Relaxed structures: P4mm BaTiO3(100) on Pnma Sb2Se3(100)

3 cells of BaTiO3(100) on 1 of Sb2Se3(100), with [001] along [010]; the film is strained by −1.1% and −2.5% in the plane and +3.2% along its normal. The learned potential PET-MAD placed the film on the substrate, for up to three pairs of terminations. DFT then relaxed up to 6 Å on each side of the interface, with the rest of the substrate held and the rest of the film rigid, and the same atoms of each slab alone.

The interface (15 Ba, 45 O, 16 Sb, 24 Se and 15 Ti atoms), relaxed in r2SCAN+rVV10:
115
Lattice="3.9915 0 0 0 11.6356 0 0 0 57.6" pbc="T T F"
Se 0.994 2.22 6.96
Sb 2.986 0.526 7.833
Se 2.988 5.281 7.778
Sb 0.992 4.043 9.022
Se 0.998 10.084 8.957
Sb 2.988 7.879 9.939
Se 2.992 1.492 10.211
Se 0.994 6.416 11.042
Sb 0.993 11.212 11.285
Se 2.994 9.385 12.11
Se 0.998 3.567 13.065
Sb 2.994 5.378 13.844
Se 2.994 0.633 14.056
Se 0.998 7.304 14.945
Sb 0.998 1.996 15.226
Sb 2.994 9.64 15.945
Se 2.994 4.331 16.226
Se 0.998 11.002 17.115
Sb 0.998 6.258 17.327
Se 2.994 8.068 18.107
Se 0.998 2.251 19.061
Sb 2.994 0.44 19.84
Se 2.994 5.184 20.052
Se 0.998 10.149 20.942
Sb 0.998 3.822 21.222
Sb 2.994 7.814 21.942
Se 2.994 1.487 22.222
Se 0.998 6.451 23.112
Sb 0.998 11.196 23.324
Se 2.994 9.385 24.103
Se 0.705 3.621 25.089
Se 2.696 0.753 26.022
Sb 2.682 5.553 26.145
Se 0.698 7.115 27.046
Sb 0.727 2.297 27.326
Sb 2.642 10.241 27.586
Se 2.698 4.124 28.346
Se 0.643 11.027 29.163
Se 2.828 7.876 29.721
Sb 1.045 6.188 30.547
O 2.633 5.741 31.992
O 0.787 7.567 32.204
O 2.725 1.949 32.298
O 0.704 3.913 32.337
O 0.726 0.011 32.441
Ti 2.839 7.942 32.381
O 2.77 9.718 32.39
Ti 2.929 0.084 32.516
Ti 2.887 3.826 32.463
O 2.817 7.728 34.241
O 2.798 3.932 34.294
O 2.804 0.05 34.357
Ba 0.851 1.977 34.396
Ba 0.843 5.841 34.383
Ba 0.843 9.738 34.413
O 0.783 0.023 36.417
O 2.79 1.975 36.385
O 0.78 3.914 36.41
O 2.785 5.848 36.376
O 0.781 7.78 36.396
O 2.789 9.717 36.365
Ti 2.897 0.03 36.516
Ti 2.897 3.906 36.525
Ti 2.894 7.777 36.519
O 2.827 0.036 38.378
O 2.827 3.914 38.378
O 2.827 7.793 38.378
Ba 0.857 1.957 38.509
Ba 0.857 5.835 38.509
Ba 0.857 9.714 38.509
O 0.795 0.061 40.496
O 2.804 1.99 40.469
O 0.795 3.939 40.496
O 2.804 5.868 40.469
O 0.795 7.818 40.496
O 2.804 9.747 40.469
Ti 2.888 3.871 40.631
Ti 2.888 7.75 40.631
Ti 2.888 11.628 40.631
O 2.827 0.036 42.482
O 2.827 3.914 42.482
O 2.827 7.793 42.482
Ba 0.857 1.957 42.613
Ba 0.857 5.835 42.613
Ba 0.857 9.714 42.613
O 0.795 0.061 44.601
O 2.804 1.99 44.573
O 0.795 3.939 44.601
O 2.804 5.868 44.573
O 0.795 7.818 44.601
O 2.804 9.747 44.573
Ti 2.888 3.871 44.736
Ti 2.888 7.75 44.736
Ti 2.888 11.628 44.736
O 2.835 0.028 46.624
O 2.835 3.907 46.624
O 2.835 7.785 46.624
Ba 0.853 1.956 46.651
Ba 0.853 5.834 46.651
Ba 0.853 9.713 46.651
O 0.849 0.025 48.721
O 2.845 1.965 48.695
O 0.849 3.904 48.721
O 2.845 5.843 48.695
O 0.849 7.782 48.721
O 2.845 9.722 48.695
Ti 2.833 0.025 48.763
Ti 2.833 3.903 48.763
Ti 2.833 7.782 48.763
O 2.841 0.025 50.645
Ba 0.841 1.964 50.631
O 2.841 3.904 50.645
Ba 0.841 5.843 50.631
O 2.841 7.782 50.645
Ba 0.841 9.722 50.631

The strained slab of P4mm BaTiO3(100) alone (15 Ba, 45 O and 15 Ti atoms), relaxed in r2SCAN+rVV10:
75
Lattice="3.9915 0 0 0 11.6356 0 0 0 32" pbc="T T F"
O 2.748 1.952 6.817
O 2.748 5.83 6.817
O 2.748 9.709 6.817
O 0.73 0.013 6.871
O 0.73 3.891 6.871
O 0.73 7.77 6.871
Ti 2.896 0.015 7.001
Ti 2.896 3.894 7.001
Ti 2.896 7.772 7.001
O 2.808 0.015 8.848
O 2.808 3.893 8.848
O 2.808 7.772 8.848
Ba 0.849 1.953 8.875
Ba 0.849 5.832 8.875
Ba 0.849 9.71 8.875
O 0.778 0.016 10.93
O 2.784 1.956 10.902
O 0.778 3.894 10.93
O 2.784 5.835 10.902
O 0.778 7.773 10.93
O 2.784 9.713 10.902
Ti 2.907 0.008 11.003
Ti 2.907 3.887 11.003
Ti 2.907 7.765 11.003
O 2.827 0.021 12.886
O 2.827 3.9 12.886
O 2.827 7.778 12.886
Ba 0.857 1.942 13.017
Ba 0.857 5.82 13.017
Ba 0.857 9.699 13.017
O 0.795 0.046 15.005
O 2.804 1.975 14.977
O 0.795 3.925 15.005
O 2.804 5.854 14.977
O 0.795 7.803 15.005
O 2.804 9.732 14.977
Ti 2.888 3.856 15.14
Ti 2.888 7.735 15.14
Ti 2.888 11.613 15.14
O 2.827 0.021 16.991
O 2.827 3.9 16.991
O 2.827 7.778 16.991
Ba 0.857 1.942 17.121
Ba 0.857 5.82 17.121
Ba 0.857 9.699 17.121
O 0.795 0.046 19.109
O 2.804 1.975 19.082
O 0.795 3.925 19.109
O 2.804 5.854 19.082
O 0.795 7.803 19.109
O 2.804 9.732 19.082
Ti 2.888 3.856 19.244
Ti 2.888 7.735 19.244
Ti 2.888 11.613 19.244
O 2.835 0.013 21.132
O 2.835 3.892 21.132
O 2.835 7.771 21.132
Ba 0.853 1.941 21.159
Ba 0.853 5.82 21.159
Ba 0.853 9.698 21.159
O 0.849 0.01 23.23
O 2.845 1.95 23.203
O 0.849 3.889 23.23
O 2.845 5.829 23.203
O 0.849 7.768 23.23
O 2.845 9.707 23.203
Ti 2.833 0.01 23.271
Ti 2.833 3.889 23.271
Ti 2.833 7.767 23.271
Ba 0.841 1.95 25.139
Ba 0.841 5.828 25.139
Ba 0.841 9.707 25.139
O 2.841 0.01 25.154
O 2.841 3.889 25.154
O 2.841 7.767 25.154

The interface (15 Ba, 45 O, 16 Sb, 24 Se and 15 Ti atoms), relaxed in r2SCAN+rVV10:
115
Lattice="3.9915 0 0 0 11.6356 0 0 0 57.6" pbc="T T F"
Se 0.994 2.22 6.699
Se 2.988 5.281 7.516
Sb 2.986 0.526 7.571
Se 0.998 10.084 8.695
Sb 0.992 4.043 8.76
Sb 2.988 7.879 9.677
Se 2.992 1.492 9.949
Se 0.994 6.416 10.78
Sb 0.993 11.212 11.023
Se 2.994 9.385 11.848
Se 0.998 3.567 12.803
Sb 2.994 5.378 13.582
Se 2.994 0.633 13.794
Se 0.998 7.304 14.684
Sb 0.998 1.996 14.964
Sb 2.994 9.64 15.683
Se 2.994 4.331 15.964
Se 0.998 11.002 16.853
Sb 0.998 6.258 17.066
Se 2.994 8.068 17.845
Se 0.998 2.251 18.799
Sb 2.994 0.44 19.578
Se 2.994 5.184 19.791
Se 0.998 10.149 20.68
Sb 0.998 3.822 20.961
Sb 2.994 7.814 21.68
Se 2.994 1.487 21.96
Se 0.998 6.451 22.85
Sb 0.998 11.196 23.062
Se 2.994 9.385 23.841
Se 0.985 3.592 24.797
Sb 2.981 5.419 25.599
Se 2.981 0.649 25.801
Se 0.985 7.308 26.713
Sb 0.987 2.033 26.939
Sb 2.981 9.785 27.799
Se 2.973 4.331 27.965
Se 0.985 11.072 29.028
Sb 0.99 6.281 29.078
Se 2.978 8.059 29.843
O 2.935 6.333 32.636
Ba 0.963 0.526 32.667
O 2.936 2.466 32.677
Ba 0.966 4.405 32.686
Ba 0.966 8.318 32.714
O 2.936 10.254 32.712
O 2.925 0.54 34.635
O 0.926 2.477 34.602
Ti 2.982 2.47 34.61
O 2.925 4.415 34.608
O 0.924 6.349 34.59
Ti 2.987 6.352 34.626
O 2.927 8.289 34.617
O 0.926 10.238 34.626
Ti 2.983 10.242 34.629
O 2.938 2.483 36.639
O 2.938 6.352 36.614
Ba 0.963 0.536 36.674
Ba 0.963 4.404 36.666
Ba 0.963 8.293 36.671
O 2.936 10.231 36.653
O 2.924 0.552 38.621
O 0.915 2.502 38.649
O 2.924 4.431 38.621
O 0.915 6.38 38.649
O 2.924 8.309 38.621
O 0.915 10.259 38.649
Ti 3.007 2.433 38.784
Ti 3.007 6.312 38.784
Ti 3.007 10.19 38.784
O 2.946 2.477 40.634
O 2.946 6.355 40.634
O 2.946 10.234 40.634
Ba 0.976 0.519 40.765
Ba 0.976 4.397 40.765
Ba 0.976 8.276 40.765
O 2.924 0.552 42.726
O 2.924 4.431 42.726
O 2.924 8.309 42.726
O 0.915 2.502 42.753
O 0.915 6.38 42.753
O 0.915 10.259 42.753
Ti 3.007 2.433 42.888
Ti 3.007 6.312 42.888
Ti 3.007 10.19 42.888
O 2.946 2.477 44.739
O 2.946 6.355 44.739
O 2.946 10.234 44.739
Ba 0.976 0.519 44.869
Ba 0.976 4.397 44.869
Ba 0.976 8.276 44.869
O 2.927 0.532 46.816
O 0.913 2.469 46.831
O 2.927 4.41 46.816
O 0.913 6.347 46.831
O 2.927 8.289 46.816
O 0.913 10.226 46.831
Ti 3.009 2.462 46.877
Ti 3.009 6.341 46.877
Ti 3.009 10.219 46.877
O 2.942 2.471 48.834
O 2.942 6.349 48.834
O 2.942 10.228 48.834
Ba 0.985 0.522 48.912
Ba 0.985 4.4 48.912
Ba 0.985 8.279 48.912
Ti 3.055 2.43 50.761
Ti 3.055 6.309 50.761
Ti 3.055 10.187 50.761
O 2.881 0.563 50.891
O 0.848 2.487 50.853
O 2.881 4.441 50.891
O 0.848 6.365 50.853
O 2.881 8.32 50.891
O 0.848 10.244 50.853

The strained slab of P4mm BaTiO3(100) alone (15 Ba, 45 O and 15 Ti atoms), relaxed in r2SCAN+rVV10:
75
Lattice="3.9915 0 0 0 11.6356 0 0 0 32" pbc="T T F"
Ba 0.959 0.534 6.914
O 2.93 2.472 6.894
Ba 0.959 4.413 6.914
O 2.93 6.351 6.894
Ba 0.958 8.291 6.914
O 2.93 10.229 6.894
O 2.92 0.533 8.833
O 0.919 2.473 8.822
Ti 2.981 2.474 8.842
O 2.92 4.412 8.833
O 0.919 6.351 8.822
Ti 2.981 6.352 8.842
O 2.92 8.29 8.833
O 0.919 10.23 8.822
Ti 2.981 10.231 8.842
O 2.932 2.474 10.85
O 2.932 6.353 10.85
O 2.932 10.231 10.85
Ba 0.958 0.53 10.889
Ba 0.958 4.409 10.889
Ba 0.958 8.287 10.889
O 2.919 0.549 12.837
O 2.919 4.428 12.837
O 2.919 8.306 12.837
O 0.91 2.499 12.864
O 0.91 6.377 12.864
O 0.91 10.256 12.864
Ti 3.002 2.431 12.999
Ti 3.002 6.309 12.999
Ti 3.002 10.188 12.999
O 2.942 2.474 14.85
O 2.942 6.353 14.85
O 2.942 10.231 14.85
Ba 0.971 0.516 14.981
Ba 0.971 4.395 14.981
Ba 0.971 8.273 14.981
O 2.919 0.549 16.941
O 2.919 4.428 16.941
O 2.919 8.306 16.941
O 0.91 2.499 16.968
O 0.91 6.377 16.968
O 0.91 10.256 16.968
Ti 3.002 2.431 17.103
Ti 3.002 6.309 17.103
Ti 3.002 10.188 17.103
O 2.942 2.474 18.954
O 2.942 6.353 18.954
O 2.942 10.231 18.954
Ba 0.971 0.516 19.085
Ba 0.971 4.395 19.085
Ba 0.971 8.273 19.085
O 2.923 0.529 21.032
O 0.909 2.466 21.046
O 2.923 4.408 21.032
O 0.909 6.344 21.046
O 2.923 8.286 21.032
O 0.909 10.223 21.046
Ti 3.005 2.459 21.092
Ti 3.005 6.338 21.092
Ti 3.005 10.216 21.092
O 2.938 2.468 23.05
O 2.938 6.347 23.05
O 2.938 10.225 23.05
Ba 0.98 0.519 23.127
Ba 0.98 4.398 23.127
Ba 0.98 8.276 23.127
Ti 3.051 2.427 24.976
Ti 3.051 6.306 24.976
Ti 3.051 10.184 24.976
O 2.876 0.56 25.106
O 0.843 2.484 25.068
O 2.876 4.439 25.106
O 0.843 6.363 25.068
O 2.876 8.317 25.106
O 0.843 10.241 25.068
